Relaxed structures from a DFT study of Cu at the coincidence interface of Ru(0001) with two sheets of graphene

They can include metastable forms and reference structures, such as a clean host or a free molecule. Learned potentials proposed many of the starting structures, and made any amorphous part.

A slab (C64CuRu91), relaxed in r2SCAN+rVV10 with the first 45 atoms held:
156
Lattice="9.4387 2.3355 0 -6.7419 7.0064 0 0 0 32.23" pbc="T T F"
C 0.99 0.979 9.718
C 2.339 0.591 9.763
C 3.349 1.564 9.815
C 0.652 2.34 9.763
C 9.419 2.34 9.763
C -0.696 2.728 9.815
C 8.071 2.727 9.815
C 3.01 2.925 9.8
C 1.661 3.314 9.815
C 5.372 3.507 9.839
C 4.023 3.898 9.829
C 7.733 4.089 9.8
C 6.385 4.48 9.829
C 3.686 5.261 9.839
C 6.048 5.844 9.839
C -4.065 6.236 9.815
C 4.7 6.234 9.829
C 4.363 7.597 9.8
C 3.015 7.985 9.815
C 4.696 1.176 9.93
C 7.061 1.758 9.931
C 5.709 2.147 9.916
C -1.033 4.089 9.93
C -2.381 4.481 9.916
C 1.326 4.673 9.931
C 2.339 5.649 9.916
C -2.72 5.847 9.931
C 2.005 7.013 9.93
C -0.021 5.062 10.002
C -1.71 6.819 10.002
C 0.657 7.403 10.002
C -0.358 6.428 10.066
Ru -0.355 1.76 13.117
Ru 2.34 1.753 13.117
Ru 5.035 1.762 13.11
Ru -1.71 4.089 13.11
Ru 1.001 4.087 13.111
Ru 3.694 4.088 13.114
Ru 6.385 4.1 13.114
Ru -5.756 6.429 13.117
Ru -3.065 6.421 13.111
Ru -0.358 6.428 13.096
Ru 2.343 6.426 13.11
Ru 5.028 6.424 13.114
Ru 0.99 8.775 13.111
Cu 0.462 3.037 4.396
C 0.64 2.336 6.402
C 0.298 3.717 6.427
C 2.326 0.591 6.49
C 4.683 1.177 6.531
C -0.38 1.362 6.467
C 7.043 1.761 6.531
C 1.996 1.95 6.467
C 9.402 2.341 6.49
C 4.347 2.539 6.521
C 3.001 2.928 6.498
C -2.062 3.124 6.506
C 6.705 3.122 6.521
C 5.357 3.514 6.526
C -1.057 4.102 6.501
C 7.714 4.095 6.498
C 2.663 4.293 6.507
C 1.318 4.69 6.501
C -3.744 4.875 6.519
C 5.02 4.874 6.522
C 3.673 5.265 6.521
C -1.387 5.461 6.535
C -2.735 5.848 6.532
C 6.03 5.848 6.521
C 0.976 6.046 6.535
C -0.374 6.434 6.541
C -5.429 6.625 6.486
C 3.335 6.627 6.519
C 1.988 7.017 6.533
C -3.069 7.21 6.522
C 4.346 7.6 6.507
C -0.71 7.794 6.542
C 1.648 8.377 6.523
Ru -1.706 2.537 15.158
Ru 0.993 2.536 15.156
Ru 3.69 2.534 15.158
Ru 6.384 2.536 15.157
Ru 9.079 2.535 15.156
Ru -3.055 4.869 15.157
Ru -0.357 4.872 15.151
Ru 2.341 4.87 15.157
Ru 5.036 4.87 15.163
Ru -4.402 7.204 15.156
Ru -1.704 7.204 15.151
Ru 0.989 7.205 15.151
Ru 3.686 7.204 15.158
Ru -0.358 1.757 17.288
Ru 2.339 1.756 17.288
Ru 5.036 1.754 17.287
Ru -1.706 4.093 17.287
Ru 0.989 4.093 17.287
Ru 3.686 4.091 17.29
Ru 6.384 4.091 17.29
Ru -5.752 6.427 17.289
Ru -3.054 6.427 17.287
Ru -0.358 6.427 17.284
Ru 2.337 6.427 17.287
Ru 5.035 6.428 17.29
Ru 0.989 8.761 17.287
Ru -1.707 2.534 19.422
Ru 0.99 2.534 19.421
Ru 3.687 2.533 19.422
Ru 6.384 2.533 19.422
Ru 9.08 2.533 19.421
Ru -3.055 4.869 19.422
Ru -0.358 4.869 19.422
Ru 2.338 4.869 19.422
Ru 5.035 4.869 19.423
Ru -4.403 7.204 19.421
Ru -1.706 7.204 19.422
Ru 0.99 7.204 19.422
Ru 3.686 7.204 19.422
Ru -0.358 1.756 21.559
Ru 2.338 1.756 21.559
Ru 5.035 1.756 21.559
Ru -1.706 4.092 21.559
Ru 0.99 4.091 21.559
Ru 3.687 4.091 21.559
Ru 6.384 4.092 21.559
Ru -5.752 6.427 21.559
Ru -3.055 6.427 21.559
Ru -0.358 6.427 21.559
Ru 2.338 6.427 21.559
Ru 5.035 6.427 21.559
Ru 0.99 8.763 21.559
Ru -1.705 2.535 23.689
Ru 0.991 2.535 23.689
Ru 3.688 2.535 23.689
Ru 6.385 2.534 23.689
Ru 9.082 2.535 23.689
Ru -3.054 4.87 23.689
Ru -0.357 4.87 23.689
Ru 2.34 4.87 23.689
Ru 5.036 4.87 23.689
Ru -4.402 7.205 23.689
Ru -1.705 7.205 23.689
Ru 0.991 7.205 23.689
Ru 3.688 7.206 23.689
Ru -0.358 1.757 25.733
Ru 2.339 1.757 25.733
Ru 5.036 1.757 25.733
Ru -1.706 4.093 25.734
Ru 0.991 4.093 25.734
Ru 3.688 4.093 25.733
Ru 6.384 4.093 25.733
Ru -5.751 6.428 25.734
Ru -3.054 6.428 25.734
Ru -0.358 6.428 25.734
Ru 2.339 6.428 25.734
Ru 5.036 6.428 25.733
Ru 0.991 8.764 25.734

A slab (C64Ru91), relaxed in r2SCAN+rVV10 with the first 45 atoms held:
155
Lattice="9.4387 2.3355 0 -6.7419 7.0064 0 0 0 32.23" pbc="T T F"
C 0.99 0.979 9.718
C 2.339 0.591 9.763
C 3.349 1.564 9.815
C 0.652 2.34 9.763
C 9.419 2.34 9.763
C -0.696 2.728 9.815
C 8.071 2.727 9.815
C 3.01 2.925 9.8
C 1.661 3.314 9.815
C 5.372 3.507 9.839
C 4.023 3.898 9.829
C 7.733 4.089 9.8
C 6.385 4.48 9.829
C 3.686 5.261 9.839
C 6.048 5.844 9.839
C -4.065 6.236 9.815
C 4.7 6.234 9.829
C 4.363 7.597 9.8
C 3.015 7.985 9.815
C 4.696 1.176 9.93
C 7.061 1.758 9.931
C 5.709 2.147 9.916
C -1.033 4.089 9.93
C -2.381 4.481 9.916
C 1.326 4.673 9.931
C 2.339 5.649 9.916
C -2.72 5.847 9.931
C 2.005 7.013 9.93
C -0.021 5.062 10.002
C -1.71 6.819 10.002
C 0.657 7.403 10.002
C -0.358 6.428 10.066
Ru -0.355 1.76 13.117
Ru 2.34 1.753 13.117
Ru 5.035 1.762 13.11
Ru -1.71 4.089 13.11
Ru 1.001 4.087 13.111
Ru 3.694 4.088 13.114
Ru 6.385 4.1 13.114
Ru -5.756 6.429 13.117
Ru -3.065 6.421 13.111
Ru -0.358 6.428 13.096
Ru 2.343 6.426 13.11
Ru 5.028 6.424 13.114
Ru 0.99 8.775 13.111
C -0.349 1.322 6.476
C 2.011 1.906 6.476
C 0.662 2.295 6.478
C 4.37 2.49 6.497
C 3.022 2.879 6.488
C -2.034 3.074 6.496
C 6.73 3.074 6.497
C 5.382 3.463 6.497
C 0.325 3.658 6.498
C -1.023 4.047 6.507
C 7.741 4.047 6.488
C 2.685 4.241 6.497
C 1.336 4.63 6.507
C -3.72 4.825 6.497
C 5.044 4.825 6.495
C 3.696 5.214 6.497
C -1.36 5.409 6.52
C -2.709 5.798 6.508
C 6.056 5.798 6.497
C 0.999 5.993 6.52
C -0.349 6.382 6.527
C -5.405 6.577 6.476
C 3.359 6.577 6.497
C 2.011 6.966 6.508
C -3.046 7.161 6.498
C -4.394 7.55 6.478
C 4.37 7.55 6.488
C -0.686 7.745 6.521
C -2.035 8.134 6.508
C 1.674 8.329 6.498
C 0.325 8.718 6.508
C 2.685 9.301 6.478
Ru -1.707 2.537 15.158
Ru 0.993 2.536 15.156
Ru 3.69 2.534 15.158
Ru 6.384 2.536 15.156
Ru 9.079 2.535 15.156
Ru -3.055 4.869 15.157
Ru -0.357 4.872 15.151
Ru 2.341 4.87 15.157
Ru 5.036 4.87 15.163
Ru -4.402 7.203 15.156
Ru -1.705 7.205 15.151
Ru 0.989 7.205 15.151
Ru 3.686 7.204 15.158
Ru -0.358 1.757 17.288
Ru 2.339 1.756 17.288
Ru 5.036 1.754 17.287
Ru -1.706 4.093 17.287
Ru 0.989 4.093 17.287
Ru 3.686 4.091 17.29
Ru 6.384 4.091 17.29
Ru -5.753 6.427 17.289
Ru -3.054 6.427 17.286
Ru -0.359 6.427 17.284
Ru 2.336 6.427 17.287
Ru 5.035 6.428 17.29
Ru 0.989 8.761 17.287
Ru -1.707 2.534 19.422
Ru 0.99 2.534 19.421
Ru 3.687 2.533 19.421
Ru 6.384 2.534 19.422
Ru 9.08 2.533 19.421
Ru -3.055 4.869 19.422
Ru -0.359 4.869 19.422
Ru 2.338 4.869 19.422
Ru 5.035 4.869 19.422
Ru -4.404 7.204 19.421
Ru -1.706 7.204 19.422
Ru 0.989 7.204 19.421
Ru 3.686 7.204 19.422
Ru -0.359 1.756 21.558
Ru 2.338 1.756 21.558
Ru 5.035 1.756 21.558
Ru -1.706 4.092 21.558
Ru 0.99 4.092 21.558
Ru 3.687 4.091 21.558
Ru 6.384 4.092 21.558
Ru -5.752 6.427 21.558
Ru -3.055 6.427 21.558
Ru -0.358 6.427 21.558
Ru 2.338 6.427 21.558
Ru 5.035 6.427 21.558
Ru 0.99 8.763 21.558
Ru -1.706 2.534 23.688
Ru 0.991 2.535 23.689
Ru 3.688 2.534 23.689
Ru 6.385 2.535 23.688
Ru 9.081 2.535 23.689
Ru -3.054 4.871 23.689
Ru -0.357 4.87 23.689
Ru 2.34 4.87 23.688
Ru 5.035 4.87 23.689
Ru -4.403 7.205 23.689
Ru -1.706 7.206 23.688
Ru 0.991 7.205 23.689
Ru 3.688 7.206 23.688
Ru -0.358 1.757 25.732
Ru 2.338 1.757 25.732
Ru 5.037 1.758 25.733
Ru -1.706 4.093 25.732
Ru 0.991 4.093 25.732
Ru 3.687 4.091 25.733
Ru 6.383 4.094 25.733
Ru -5.751 6.428 25.733
Ru -3.055 6.429 25.732
Ru -0.358 6.428 25.732
Ru 2.339 6.429 25.732
Ru 5.036 6.429 25.732
Ru 0.991 8.764 25.732

A slab (C64CuRu91, net moment 0.9 μB), relaxed in r2SCAN+rVV10 with the first 45 atoms held:
156
Lattice="9.4387 2.3355 0 -6.7419 7.0064 0 0 0 32.23" pbc="T T F"
C 0.99 0.979 9.718
C 2.339 0.591 9.763
C 3.349 1.564 9.815
C 0.652 2.34 9.763
C 9.419 2.34 9.763
C -0.696 2.728 9.815
C 8.071 2.727 9.815
C 3.01 2.925 9.8
C 1.661 3.314 9.815
C 5.372 3.507 9.839
C 4.023 3.898 9.829
C 7.733 4.089 9.8
C 6.385 4.48 9.829
C 3.686 5.261 9.839
C 6.048 5.844 9.839
C -4.065 6.236 9.815
C 4.7 6.234 9.829
C 4.363 7.597 9.8
C 3.015 7.985 9.815
C 4.696 1.176 9.93
C 7.061 1.758 9.931
C 5.709 2.147 9.916
C -1.033 4.089 9.93
C -2.381 4.481 9.916
C 1.326 4.673 9.931
C 2.339 5.649 9.916
C -2.72 5.847 9.931
C 2.005 7.013 9.93
C -0.021 5.062 10.002
C -1.71 6.819 10.002
C 0.657 7.403 10.002
C -0.358 6.428 10.066
Ru -0.355 1.76 13.117
Ru 2.34 1.753 13.117
Ru 5.035 1.762 13.11
Ru -1.71 4.089 13.11
Ru 1.001 4.087 13.111
Ru 3.694 4.088 13.114
Ru 6.385 4.1 13.114
Ru -5.756 6.429 13.117
Ru -3.065 6.421 13.111
Ru -0.358 6.428 13.096
Ru 2.343 6.426 13.11
Ru 5.028 6.424 13.114
Ru 0.99 8.775 13.111
Cu 0.454 3.045 4.393
C 0.627 2.348 6.418
C 0.286 3.725 6.441
C 2.312 0.601 6.484
C 4.67 1.187 6.524
C -0.393 1.374 6.467
C 7.03 1.771 6.525
C 1.982 1.961 6.467
C 9.388 2.352 6.485
C 4.334 2.549 6.516
C 2.988 2.938 6.496
C -2.075 3.133 6.504
C 6.691 3.132 6.516
C 5.344 3.523 6.521
C -1.069 4.111 6.5
C 7.701 4.105 6.496
C 2.65 4.303 6.505
C 1.305 4.698 6.501
C -3.758 4.885 6.513
C 5.007 4.884 6.517
C 3.66 5.275 6.517
C -1.4 5.471 6.529
C -2.748 5.858 6.524
C 6.017 5.858 6.516
C 0.963 6.056 6.529
C -0.387 6.443 6.535
C -5.443 6.635 6.482
C 3.322 6.637 6.513
C 1.974 7.027 6.525
C -3.082 7.22 6.514
C 4.333 7.61 6.501
C -0.724 7.804 6.535
C 1.635 8.387 6.515
Ru -1.706 2.537 15.158
Ru 0.993 2.536 15.156
Ru 3.69 2.534 15.158
Ru 6.384 2.536 15.157
Ru 9.079 2.535 15.156
Ru -3.055 4.869 15.157
Ru -0.357 4.872 15.151
Ru 2.341 4.87 15.157
Ru 5.036 4.87 15.163
Ru -4.402 7.204 15.156
Ru -1.704 7.204 15.151
Ru 0.989 7.205 15.151
Ru 3.686 7.204 15.158
Ru -0.358 1.757 17.288
Ru 2.339 1.756 17.288
Ru 5.036 1.754 17.287
Ru -1.706 4.093 17.287
Ru 0.989 4.093 17.287
Ru 3.686 4.091 17.29
Ru 6.384 4.091 17.29
Ru -5.752 6.427 17.289
Ru -3.054 6.427 17.287
Ru -0.358 6.427 17.284
Ru 2.337 6.427 17.287
Ru 5.035 6.428 17.29
Ru 0.989 8.761 17.287
Ru -1.707 2.534 19.422
Ru 0.99 2.534 19.421
Ru 3.687 2.533 19.422
Ru 6.384 2.533 19.422
Ru 9.08 2.533 19.421
Ru -3.055 4.869 19.422
Ru -0.358 4.869 19.422
Ru 2.338 4.869 19.422
Ru 5.035 4.869 19.423
Ru -4.403 7.204 19.421
Ru -1.706 7.204 19.422
Ru 0.99 7.204 19.422
Ru 3.686 7.204 19.422
Ru -0.358 1.756 21.559
Ru 2.338 1.756 21.558
Ru 5.035 1.756 21.559
Ru -1.706 4.092 21.559
Ru 0.99 4.091 21.559
Ru 3.687 4.091 21.559
Ru 6.384 4.092 21.559
Ru -5.752 6.427 21.559
Ru -3.055 6.427 21.559
Ru -0.358 6.427 21.559
Ru 2.338 6.427 21.559
Ru 5.035 6.427 21.559
Ru 0.99 8.763 21.559
Ru -1.705 2.535 23.689
Ru 0.991 2.535 23.689
Ru 3.688 2.535 23.689
Ru 6.385 2.534 23.689
Ru 9.082 2.535 23.689
Ru -3.054 4.87 23.689
Ru -0.357 4.87 23.689
Ru 2.34 4.87 23.689
Ru 5.036 4.87 23.689
Ru -4.402 7.205 23.689
Ru -1.705 7.205 23.689
Ru 0.991 7.206 23.689
Ru 3.688 7.206 23.689
Ru -0.358 1.757 25.733
Ru 2.339 1.757 25.733
Ru 5.036 1.757 25.733
Ru -1.706 4.093 25.733
Ru 0.991 4.093 25.734
Ru 3.688 4.093 25.733
Ru 6.384 4.093 25.733
Ru -5.751 6.428 25.733
Ru -3.054 6.428 25.733
Ru -0.358 6.428 25.734
Ru 2.339 6.428 25.733
Ru 5.036 6.428 25.733
Ru 0.991 8.764 25.734
